Relaxed surfaces of BaAs4Ta18Mo16 (P4/mmm)

Miller indices refer to the conventional cell with roughly a = 4.6 Å, c = 32.8 Å. A slab's termination, or an adsorbate's site, needn't be the most stable one. Unless it was free, the lattice is the bulk crystal's, which may come from another functional.

A (001) slab (8 As, 2 Ba, 32 Mo and 36 Ta atoms), relaxed in r2SCAN+rVV10:
78
Lattice="6.4936 0 0 0 6.4936 0 0 0 48.5339" pbc="T T F"
Ba 0 0 8.149
As 1.625 1.625 10.27
As 4.868 1.625 10.27
As 1.625 4.868 10.27
As 4.868 4.868 10.27
Ta 3.247 0 11.596
Ta 0 3.247 11.596
Ta 3.247 3.247 11.566
Ta 0 0 11.691
Mo 1.63 1.63 13.134
Mo 4.864 1.63 13.134
Mo 1.63 4.864 13.134
Mo 4.864 4.864 13.134
Ta 0 0 14.749
Ta 3.247 0 14.738
Ta 0 3.247 14.738
Ta 3.247 3.247 14.738
Mo 1.624 1.624 16.313
Mo 4.869 1.624 16.313
Mo 1.624 4.869 16.313
Mo 4.869 4.869 16.313
Ta 0 0 17.918
Ta 3.247 0 17.913
Ta 0 3.247 17.913
Ta 3.247 3.247 17.911
Mo 1.623 1.623 19.501
Mo 4.87 1.623 19.501
Mo 1.623 4.87 19.501
Mo 4.87 4.87 19.501
Ta 0 0 21.09
Ta 3.247 0 21.089
Ta 0 3.247 21.089
Ta 3.247 3.247 21.087
Mo 1.623 1.623 22.68
Mo 4.87 1.623 22.68
Mo 1.623 4.87 22.68
Mo 4.87 4.87 22.68
Ta 0 0 24.268
Ta 3.247 0 24.267
Ta 0 3.247 24.267
Ta 3.247 3.247 24.266
Mo 1.623 1.623 25.854
Mo 4.87 1.623 25.854
Mo 1.623 4.87 25.854
Mo 4.87 4.87 25.854
Ta 0 0 27.447
Ta 3.247 0 27.445
Ta 0 3.247 27.445
Ta 3.247 3.247 27.444
Mo 1.624 1.624 29.033
Mo 4.87 1.624 29.033
Mo 1.624 4.87 29.033
Mo 4.87 4.87 29.033
Ta 0 0 30.623
Ta 3.247 0 30.621
Ta 0 3.247 30.621
Ta 3.247 3.247 30.616
Mo 1.623 1.623 32.221
Mo 4.871 1.623 32.221
Mo 1.623 4.871 32.221
Mo 4.871 4.871 32.221
Ta 0 0 33.796
Ta 3.247 0 33.796
Ta 0 3.247 33.796
Ta 3.247 3.247 33.785
Mo 1.617 1.617 35.4
Mo 4.876 1.617 35.4
Mo 1.617 4.876 35.4
Mo 4.876 4.876 35.4
Ta 3.247 3.247 36.843
Ta 3.247 0 36.938
Ta 0 3.247 36.938
Ta 0 0 36.967
As 1.621 1.621 38.264
As 4.872 1.621 38.264
As 1.621 4.872 38.264
As 4.872 4.872 38.264
Ba 3.247 3.247 40.385

A (001) slab with As2BaMo16Ta18 beyond the crystal's formula (14 As, 4 Ba, 64 Mo and 72 Ta atoms), relaxed in r2SCAN+rVV10:
154
Lattice="4.5917 0 0 0 9.1833 0 0 0 81.2679" pbc="T T F"
Ba 0 0 8.105
As 0 2.467 10.215
As 0 6.716 10.215
As 2.296 0 10.285
Ta 0 0 11.606
Ta 2.296 2.351 11.574
Ta 0 4.592 11.636
Ta 2.296 6.833 11.574
Mo 2.296 0 13.096
Mo 0 2.304 13.105
Mo 2.296 4.592 13.094
Mo 0 6.879 13.105
Ta 0 0 14.691
Ta 2.296 2.294 14.702
Ta 0 4.592 14.722
Ta 2.296 6.89 14.702
Mo 2.296 0 16.286
Mo 0 2.297 16.293
Mo 2.296 4.592 16.293
Mo 0 6.887 16.293
Ta 0 0 17.878
Ta 2.296 2.293 17.879
Ta 0 4.592 17.884
Ta 2.296 6.89 17.879
Mo 2.296 0 19.471
Mo 0 2.295 19.473
Mo 2.296 4.592 19.472
Mo 0 6.888 19.473
Ta 0 0 21.058
Ta 2.296 2.296 21.058
Ta 0 4.592 21.058
Ta 2.296 6.887 21.058
Mo 2.296 0 22.648
Mo 0 2.295 22.648
Mo 2.296 4.592 22.648
Mo 0 6.888 22.648
Ta 0 0 24.236
Ta 2.296 2.296 24.235
Ta 0 4.592 24.235
Ta 2.296 6.888 24.235
Mo 2.296 0 25.819
Mo 0 2.296 25.818
Mo 2.296 4.592 25.82
Mo 0 6.887 25.818
Ta 0 0 27.413
Ta 2.296 2.296 27.413
Ta 0 4.592 27.413
Ta 2.296 6.887 27.413
Mo 2.296 0 28.999
Mo 0 2.296 29
Mo 2.296 4.592 28.999
Mo 0 6.888 29
Ta 0 0 30.589
Ta 2.296 2.296 30.59
Ta 0 4.592 30.589
Ta 2.296 6.888 30.59
Mo 2.296 0 32.192
Mo 0 2.296 32.192
Mo 2.296 4.592 32.192
Mo 0 6.888 32.192
Ta 0 0 33.763
Ta 2.296 2.296 33.769
Ta 0 4.592 33.763
Ta 2.296 6.888 33.769
Mo 2.296 0 35.375
Mo 0 2.296 35.375
Mo 2.296 4.592 35.375
Mo 0 6.888 35.375
Ta 0 0 36.873
Ta 2.296 2.296 36.917
Ta 0 4.592 36.873
Ta 2.296 6.888 36.917
As 2.296 0 38.242
As 0 2.296 38.243
As 2.296 4.592 38.243
As 0 6.888 38.243
Ba 0 0 40.634
Ba 0 4.592 40.634
As 2.296 0 43.025
As 0 2.296 43.025
As 2.296 4.592 43.025
As 0 6.888 43.025
Ta 0 0 44.394
Ta 2.296 2.296 44.351
Ta 0 4.592 44.395
Ta 2.296 6.888 44.351
Mo 2.296 0 45.893
Mo 0 2.296 45.893
Mo 2.296 4.592 45.893
Mo 0 6.888 45.893
Ta 0 0 47.505
Ta 2.296 2.296 47.498
Ta 0 4.592 47.505
Ta 2.296 6.888 47.498
Mo 2.296 0 49.076
Mo 0 2.296 49.076
Mo 2.296 4.592 49.076
Mo 0 6.888 49.076
Ta 0 0 50.679
Ta 2.296 2.296 50.678
Ta 0 4.592 50.679
Ta 2.296 6.888 50.678
Mo 2.296 0 52.269
Mo 0 2.296 52.268
Mo 2.296 4.592 52.269
Mo 0 6.888 52.268
Ta 0 0 53.855
Ta 2.296 2.296 53.855
Ta 0 4.592 53.855
Ta 2.296 6.887 53.855
Mo 2.296 0 55.448
Mo 0 2.296 55.45
Mo 2.296 4.592 55.448
Mo 0 6.887 55.45
Ta 0 0 57.032
Ta 2.296 2.296 57.033
Ta 0 4.592 57.033
Ta 2.296 6.888 57.033
Mo 2.296 0 58.62
Mo 0 2.295 58.62
Mo 2.296 4.592 58.62
Mo 0 6.888 58.62
Ta 0 0 60.21
Ta 2.296 2.296 60.21
Ta 0 4.592 60.21
Ta 2.296 6.887 60.21
Mo 2.296 0 61.797
Mo 0 2.295 61.795
Mo 2.296 4.592 61.795
Mo 0 6.888 61.795
Ta 0 0 63.39
Ta 2.296 2.293 63.389
Ta 0 4.592 63.384
Ta 2.296 6.89 63.389
Mo 2.296 0 64.982
Mo 0 2.297 64.975
Mo 2.296 4.592 64.975
Mo 0 6.887 64.975
Ta 0 4.592 66.546
Ta 0 0 66.577
Ta 2.296 2.294 66.566
Ta 2.296 6.89 66.566
Mo 2.296 0 68.172
Mo 0 2.304 68.162
Mo 2.296 4.592 68.174
Mo 0 6.879 68.162
Ta 0 4.592 69.632
Ta 0 0 69.662
Ta 2.296 2.351 69.694
Ta 2.296 6.833 69.694
As 2.296 0 70.983
As 0 2.467 71.053
As 0 6.716 71.053
Ba 0 0 73.163

A (001) slab with Ba beyond the crystal's formula (4 As, 2 Ba, 16 Mo and 18 Ta atoms), relaxed in r2SCAN+rVV10:
40
Lattice="4.5917 0 0 0 4.5917 0 0 0 48.5339" pbc="T T F"
Ba 0 0 8.047
As 2.296 0 10.265
As 0 2.296 10.265
Ta 0 0 11.647
Ta 2.296 2.296 11.599
Mo 2.296 0 13.138
Mo 0 2.296 13.138
Ta 2.296 2.296 14.74
Ta 0 0 14.751
Mo 2.296 0 16.316
Mo 0 2.296 16.316
Ta 0 0 17.918
Ta 2.296 2.296 17.916
Mo 2.296 0 19.506
Mo 0 2.296 19.506
Ta 0 0 21.09
Ta 2.296 2.296 21.091
Mo 2.296 0 22.683
Mo 0 2.296 22.683
Ta 0 0 24.267
Ta 2.296 2.296 24.267
Mo 2.296 0 25.851
Mo 0 2.296 25.851
Ta 0 0 27.444
Ta 2.296 2.296 27.443
Mo 2.296 0 29.028
Mo 0 2.296 29.028
Ta 0 0 30.616
Ta 2.296 2.296 30.618
Mo 2.296 0 32.218
Mo 0 2.296 32.218
Ta 0 0 33.783
Ta 2.296 2.296 33.794
Mo 2.296 0 35.396
Mo 0 2.296 35.396
Ta 0 0 36.886
Ta 2.296 2.296 36.935
As 2.296 0 38.269
As 0 2.296 38.269
Ba 0 0 40.487

A (001) slab with As2Ba3Mo16Ta18 beyond the crystal's formula (14 As, 6 Ba, 64 Mo and 72 Ta atoms), relaxed in r2SCAN+rVV10:
156
Lattice="4.5917 0 0 0 9.1833 0 0 0 81.2679" pbc="T T F"
Ba 4.564 4.603 8.043
Ba 2.268 0.012 8.803
As 4.564 2.082 10.172
As 4.564 7.125 10.171
As 2.268 4.603 10.252
Ta 2.268 2.328 11.642
Ta 4.564 4.603 11.586
Ta 2.268 6.879 11.642
Ta 4.564 0.012 11.743
Mo 2.268 0.012 13.142
Mo 4.564 2.31 13.134
Mo 2.268 4.603 13.115
Mo 4.564 6.897 13.134
Ta 2.268 2.313 14.739
Ta 4.564 4.603 14.72
Ta 2.268 6.893 14.739
Ta 4.564 0.012 14.769
Mo 2.268 0.011 16.335
Mo 4.564 2.309 16.318
Mo 2.268 4.603 16.313
Mo 4.564 6.897 16.318
Ta 4.563 0.011 17.92
Ta 2.267 2.312 17.911
Ta 4.563 4.603 17.906
Ta 2.267 6.894 17.911
Mo 2.267 0.011 19.508
Mo 4.563 2.308 19.503
Mo 2.267 4.603 19.501
Mo 4.563 6.897 19.503
Ta 4.563 0.011 21.088
Ta 2.267 2.307 21.086
Ta 4.563 4.602 21.085
Ta 2.267 6.897 21.086
Mo 2.267 0.01 22.677
Mo 4.562 2.307 22.677
Mo 2.267 4.602 22.676
Mo 4.562 6.897 22.677
Ta 4.562 0.01 24.263
Ta 2.266 2.306 24.263
Ta 4.562 4.601 24.263
Ta 2.266 6.897 24.263
Mo 2.266 0.009 25.846
Mo 4.562 2.305 25.846
Mo 2.266 4.601 25.845
Mo 4.562 6.897 25.846
Ta 4.562 0.008 27.44
Ta 2.266 2.304 27.439
Ta 4.562 4.6 27.439
Ta 2.266 6.896 27.439
Mo 2.265 0.008 29.023
Mo 4.561 2.304 29.024
Mo 2.265 4.599 29.023
Mo 4.561 6.895 29.024
Ta 4.561 0.007 30.612
Ta 2.265 2.303 30.614
Ta 4.561 4.599 30.612
Ta 2.265 6.894 30.614
Mo 2.265 0.006 32.214
Mo 4.561 2.302 32.214
Mo 2.265 4.598 32.214
Mo 4.561 6.894 32.214
Ta 4.561 0.005 33.783
Ta 2.265 2.301 33.79
Ta 4.561 4.597 33.783
Ta 2.265 6.893 33.79
Mo 2.265 0.005 35.394
Mo 4.561 2.3 35.394
Mo 2.265 4.596 35.394
Mo 4.561 6.892 35.394
Ta 4.561 0.004 36.89
Ta 2.265 2.3 36.935
Ta 4.561 4.595 36.89
Ta 2.265 6.892 36.935
As 2.265 0.004 38.258
As 4.561 2.299 38.258
As 2.265 4.596 38.258
As 4.561 6.891 38.258
Ba 4.561 0 40.634
Ba 4.56 4.592 40.634
As 4.561 2.293 43.01
As 2.265 4.588 43.01
As 4.561 6.884 43.01
As 2.265 9.179 43.01
Ta 2.265 2.292 44.333
Ta 2.265 6.883 44.333
Ta 4.561 4.588 44.378
Ta 4.561 9.18 44.378
Mo 4.561 2.291 45.874
Mo 2.265 4.587 45.874
Mo 4.561 6.883 45.874
Mo 2.265 9.179 45.874
Ta 2.265 2.291 47.478
Ta 4.561 4.586 47.485
Ta 2.265 6.882 47.478
Ta 4.561 9.178 47.485
Mo 4.561 2.29 49.053
Mo 2.265 4.586 49.054
Mo 4.561 6.881 49.053
Mo 2.265 9.177 49.054
Ta 2.265 2.289 50.654
Ta 4.561 4.585 50.656
Ta 2.265 6.881 50.654
Ta 4.561 9.176 50.656
Mo 4.561 2.288 52.244
Mo 2.265 4.584 52.245
Mo 4.561 6.88 52.244
Mo 2.265 9.176 52.245
Ta 2.266 2.287 53.829
Ta 4.562 4.583 53.829
Ta 2.266 6.879 53.829
Ta 4.562 9.175 53.828
Mo 4.562 2.287 55.422
Mo 2.266 4.583 55.423
Mo 4.562 6.879 55.422
Mo 2.266 9.174 55.422
Ta 2.266 2.286 57.005
Ta 4.562 4.582 57.005
Ta 2.266 6.878 57.005
Ta 4.562 9.174 57.005
Mo 4.562 2.286 58.591
Mo 2.267 4.582 58.592
Mo 4.562 6.877 58.591
Mo 2.267 9.173 58.59
Ta 2.267 2.286 60.182
Ta 4.563 4.581 60.183
Ta 2.267 6.876 60.182
Ta 4.563 9.173 60.18
Mo 4.563 2.286 61.765
Mo 2.267 4.581 61.767
Mo 4.563 6.875 61.765
Mo 2.267 9.172 61.759
Ta 4.563 9.172 63.347
Ta 2.267 2.289 63.357
Ta 4.563 4.58 63.362
Ta 2.267 6.872 63.357
Mo 4.564 2.286 64.95
Mo 4.564 6.874 64.95
Mo 2.268 9.172 64.933
Mo 2.268 4.58 64.955
Ta 2.268 2.29 66.529
Ta 4.564 4.58 66.548
Ta 2.268 6.87 66.529
Ta 4.564 9.172 66.499
Mo 4.564 2.286 68.134
Mo 4.564 6.874 68.134
Mo 2.268 9.172 68.126
Mo 2.268 4.58 68.153
Ta 4.564 9.172 69.525
Ta 2.268 2.305 69.626
Ta 2.268 6.855 69.626
Ta 4.564 4.58 69.682
As 2.268 4.58 71.016
As 4.564 2.058 71.096
As 4.564 7.102 71.096
Ba 2.268 9.171 72.465
Ba 4.564 4.58 73.225
